Relaxed surfaces of BiCa2MnTe4 (Imma)

Miller indices refer to the conventional cell with roughly a = 8.8 Å, b = 12.6 Å, c = 8.9 Å. A slab's termination, or an adsorbate's site, needn't be the most stable one. Unless it was free, the lattice is the bulk crystal's, which may come from another functional.

A (101) slab (8 Bi, 16 Ca, 8 Mn and 32 Te atoms), relaxed in r2SCAN with the first 32 atoms held:
64
Lattice="8.8959 0 0 0.1991 17.7958 0 0 0 24.7033" pbc="T T F"
Te 8.889 4.397 10.709
Te 8.988 13.295 10.709
Te 8.816 0.083 10.787
Ca 2.248 2.228 10.788
Mn 6.696 2.228 10.788
Te 4.576 4.372 10.789
Ca 2.298 6.677 10.788
Ca 6.746 6.677 10.788
Te 8.916 8.981 10.787
Ca 2.348 11.126 10.788
Mn 6.796 11.126 10.788
Te 4.676 13.27 10.789
Ca 2.398 15.575 10.788
Ca 6.846 15.575 10.788
Te 4.504 0.059 10.867
Te 4.604 8.957 10.867
Te 6.615 2.148 13.836
Te 6.714 11.046 13.836
Bi -0.001 0.005 13.951
Mn 4.447 0.005 13.951
Te 2.328 2.15 13.951
Ca 0.049 4.454 13.951
Bi 4.497 4.454 13.951
Te 6.666 6.757 13.951
Bi 0.099 8.902 13.951
Mn 4.547 8.902 13.951
Te 2.428 11.048 13.951
Ca 0.149 13.351 13.951
Bi 4.597 13.351 13.951
Te 6.766 15.655 13.951
Te 2.38 6.759 14.066
Te 2.479 15.657 14.066
Bi 8.886 0.096 7.219
Bi 4.567 4.464 7.237
Bi 8.985 8.994 7.219
Bi 4.667 13.362 7.237
Te 2.134 2.359 7.551
Te 2.242 6.616 7.605
Te 6.871 6.567 7.555
Te 2.234 11.256 7.551
Te 2.342 15.514 7.605
Te 6.971 15.465 7.555
Ca 4.458 0.018 7.785
Ca 4.558 8.916 7.785
Te 6.767 2.296 7.886
Te 6.867 11.194 7.886
Mn 0.155 4.566 7.958
Mn 0.254 13.464 7.958
Mn 2.239 6.624 16.844
Mn 2.338 15.522 16.844
Ca 6.681 2.212 16.94
Te 4.517 8.871 16.92
Ca 6.78 11.11 16.94
Te 4.617 17.769 16.92
Ca 2.255 2.214 17.043
Ca 6.733 6.682 17.043
Ca 2.355 11.112 17.043
Ca 6.832 15.58 17.043
Te 0.075 4.476 17.124
Te 0.174 13.374 17.124
Te 4.355 4.586 17.327
Te 0.234 8.754 17.329
Te 4.454 13.484 17.327
Te 0.334 17.652 17.329

A (010) slab (8 Bi, 16 Ca, 8 Mn and 32 Te atoms), relaxed in r2SCAN with the first 32 atoms held:
64
Lattice="8.9458 0 0 0 17.8956 0 0 0 24.5168" pbc="T T F"
Te 2.236 6.709 10.526
Te 6.71 6.709 10.526
Te 2.236 15.657 10.526
Te 6.71 15.657 10.526
Ca 0 4.471 10.638
Bi 4.473 4.471 10.638
Bi 0 8.945 10.638
Ca 4.473 8.945 10.638
Ca 0 13.419 10.638
Bi 4.473 13.419 10.638
Bi 0 17.893 10.638
Ca 4.473 17.893 10.638
Te 2.236 2.234 10.751
Te 6.71 2.234 10.751
Te 2.236 11.182 10.751
Te 6.71 11.182 10.751
Te 4.473 0.11 13.766
Te 0 0.161 13.766
Mn 2.236 2.236 13.766
Mn 6.709 2.236 13.766
Te 4.473 4.31 13.766
Te 0 4.361 13.767
Ca 2.236 6.71 13.766
Ca 6.709 6.71 13.766
Te 0 9.109 13.766
Te 4.473 9.058 13.766
Mn 2.236 11.183 13.766
Mn 6.709 11.183 13.766
Te 0 13.309 13.767
Te 4.473 13.258 13.766
Ca 2.236 15.657 13.766
Ca 6.709 15.657 13.766
Te 4.473 4.724 7.349
Te 4.473 13.672 7.349
Te 0 4.571 7.438
Te 0 8.692 7.367
Te 4.473 8.842 7.437
Te 0 13.518 7.438
Te 0 17.64 7.367
Te 4.473 17.79 7.437
Ca 2.24 2.237 7.617
Ca 6.706 2.237 7.617
Ca 2.24 11.184 7.617
Ca 6.706 11.184 7.617
Mn 2.239 6.705 7.73
Mn 6.707 6.705 7.73
Mn 2.239 15.652 7.73
Mn 6.707 15.652 7.73
Te 2.25 2.26 16.704
Te 6.696 2.26 16.704
Te 2.25 11.207 16.704
Te 6.696 11.207 16.704
Ca 0 4.496 16.808
Ca 4.473 8.946 16.807
Ca 0 13.444 16.808
Ca 4.473 17.894 16.807
Te 2.232 6.726 16.982
Te 6.714 6.726 16.982
Te 2.232 15.673 16.982
Te 6.714 15.673 16.982
Bi 0 0.056 17.177
Bi 4.473 4.456 17.227
Bi 0 9.004 17.177
Bi 4.473 13.404 17.227

A (121) slab (12 Bi, 24 Ca, 12 Mn and 48 Te atoms), relaxed in r2SCAN with the first 48 atoms held:
96
Lattice="15.4658 0 0 5.2314 14.5598 0 0 0 28.4988" pbc="T T F"
Bi 7.704 0.041 12.038
Mn 15.437 0.041 12.038
Te 2.526 1.769 11.982
Ca 5.146 3.681 12.038
Bi 12.878 3.681 12.038
Te 15.419 5.565 11.958
Mn 10.32 7.32 12.038
Bi 18.053 7.32 12.038
Te 12.875 9.049 11.982
Bi 7.761 10.96 12.038
Ca 15.494 10.96 12.038
Te 10.302 12.845 11.958
Te 10.337 1.796 12.118
Te 7.765 5.592 12.094
Te 5.22 9.076 12.118
Te 18.114 12.872 12.094
Te 14.096 1.748 14.181
Te 11.54 5.585 14.181
Te 8.979 9.028 14.181
Te 6.422 12.865 14.181
Ca 3.823 0.061 14.262
Mn 11.556 0.061 14.262
Te 6.456 1.817 14.342
Ca 8.998 3.701 14.262
Ca 16.73 3.701 14.262
Te 3.899 5.654 14.342
Mn 6.439 7.341 14.262
Ca 14.172 7.341 14.262
Te 16.804 9.097 14.342
Ca 11.613 10.981 14.262
Ca 19.346 10.981 14.262
Te 14.247 12.934 14.342
Te 10.23 1.81 16.43
Te 7.658 5.605 16.405
Te 5.113 9.09 16.43
Te 18.006 12.885 16.405
Mn 7.675 0.081 16.485
Bi 15.408 0.081 16.485
Bi 5.117 3.721 16.485
Ca 12.85 3.721 16.485
Te 15.469 5.632 16.541
Bi 10.291 7.361 16.485
Mn 18.024 7.361 16.485
Ca 7.732 11.001 16.485
Bi 15.465 11.001 16.485
Te 10.352 12.912 16.541
Te 2.576 1.837 16.565
Te 12.924 9.117 16.565
Te 7.79 5.408 7.549
Te 18.139 12.688 7.549
Bi 5.174 3.638 7.668
Bi 10.391 7.255 7.746
Bi 15.522 10.917 7.668
Bi 5.274 14.535 7.746
Te 2.821 1.491 7.767
Te 13.169 8.771 7.767
Ca 1.401 3.507 9.737
Te 3.862 5.488 9.706
Ca 11.75 10.787 9.737
Te 14.211 12.768 9.706
Te 14.25 1.744 9.833
Te 6.393 1.782 9.804
Ca 6.562 7.162 9.786
Te 9.133 9.023 9.833
Te 16.741 9.062 9.804
Ca 16.91 14.443 9.786
Ca 8.949 3.798 9.909
Ca 19.297 11.079 9.909
Mn 3.817 0.281 10.044
Te 11.596 5.647 10.006
Mn 14.165 7.561 10.044
Te 6.479 12.927 10.006
Te 6.525 1.682 18.544
Te 16.874 8.962 18.544
Mn 3.785 0.423 18.633
Ca 8.992 3.806 18.557
Te 3.689 5.721 18.636
Mn 14.133 7.703 18.633
Ca 19.34 11.085 18.557
Te 14.037 13.001 18.636
Ca 11.546 0.058 18.663
Ca 6.429 7.338 18.663
Ca 16.714 3.571 18.79
Te 11.732 5.579 18.769
Ca 11.597 10.851 18.79
Te 6.615 12.859 18.769
Te 13.801 2.29 19.202
Te 8.684 9.57 19.202
Mn 9.756 7.171 19.609
Mn 20.104 14.451 19.609
Ca 5.203 3.71 20.41
Ca 15.551 10.989 20.41
Te 2.849 1.79 20.77
Te 7.793 5.546 20.788
Te 13.198 9.07 20.77
Te 18.142 12.826 20.788

A (100) slab (12 Bi, 24 Ca, 12 Mn and 48 Te atoms), relaxed in r2SCAN with the first 48 atoms held:
96
Lattice="15.3792 0 0 -4.9732 14.5592 0 0 0 28.4387" pbc="T T F"
Ca 0 0 11.983
Bi 7.69 0 11.983
Te 5.051 1.688 11.983
Te 12.77 1.729 11.983
Bi 2.601 3.64 11.983
Ca 10.291 3.64 11.983
Te 0.152 5.592 11.983
Te 7.812 5.55 11.983
Bi -2.487 7.28 11.983
Ca 5.203 7.28 11.983
Te 2.594 9.009 11.983
Te 10.254 8.967 11.983
Ca 0.115 10.919 11.983
Bi 7.804 10.919 11.983
Te -2.364 12.83 11.983
Te 5.355 12.871 11.983
Mn 3.845 0 14.219
Mn 11.534 0 14.219
Te 1.393 1.755 14.219
Te 9.082 1.755 14.22
Ca -1.243 3.64 14.219
Ca 6.446 3.64 14.219
Te 3.81 5.525 14.219
Te 11.5 5.525 14.22
Mn 1.358 7.28 14.219
Mn 9.048 7.28 14.219
Te -1.094 9.035 14.22
Te 6.596 9.035 14.219
Ca -3.73 10.919 14.219
Ca 3.96 10.919 14.219
Te 1.324 12.804 14.22
Te 9.013 12.804 14.219
Bi 0 0 16.456
Ca 7.69 0 16.456
Te 5.08 1.729 16.456
Te 12.741 1.688 16.456
Ca 2.601 3.64 16.456
Bi 10.291 3.64 16.456
Te 0.123 5.55 16.456
Te 7.841 5.592 16.456
Ca -2.487 7.28 16.456
Bi 5.203 7.28 16.456
Te 2.565 8.967 16.456
Te 10.283 9.009 16.456
Bi 0.115 10.919 16.456
Ca 7.804 10.919 16.456
Te 5.326 12.83 16.456
Te -2.335 12.871 16.456
Bi 0 0 7.64
Bi 5.203 7.28 7.64
Te 12.649 1.555 7.75
Bi 10.291 3.64 7.673
Te 7.933 5.725 7.75
Te 2.473 8.834 7.75
Bi 0.115 10.919 7.673
Te -2.243 13.005 7.75
Te 1.393 1.819 9.744
Te 9.037 1.756 9.712
Te 3.81 5.46 9.744
Te 11.545 5.523 9.712
Te -1.139 9.036 9.712
Te 6.596 9.099 9.744
Te 9.013 12.74 9.744
Te 1.369 12.803 9.712
Ca 14.044 3.51 9.771
Ca 6.538 3.769 9.771
Ca 3.868 10.79 9.771
Ca -3.638 11.049 9.771
Mn 11.695 0.178 9.944
Mn 8.887 7.102 9.944
Mn 1.519 7.458 9.944
Mn -1.29 14.381 9.944
Ca 14.089 3.593 18.55
Ca 6.494 3.686 18.55
Ca 3.912 10.873 18.55
Ca -3.683 10.966 18.55
Mn 11.787 0.376 18.712
Mn 8.796 6.904 18.712
Mn 1.61 7.655 18.712
Mn -1.381 14.183 18.712
Te 9.079 1.579 18.784
Te 1.533 1.801 18.755
Te 3.67 5.479 18.755
Te 11.503 5.701 18.784
Te -1.097 8.858 18.784
Te 6.736 9.08 18.755
Te 8.873 12.758 18.755
Te 1.327 12.981 18.784
Ca 0 0 20.594
Ca 10.291 3.64 20.589
Ca 5.203 7.28 20.594
Ca 0.115 10.919 20.589
Te 12.85 1.84 20.861
Te 7.732 5.44 20.861
Te 2.674 9.119 20.861
Te -2.444 12.719 20.861
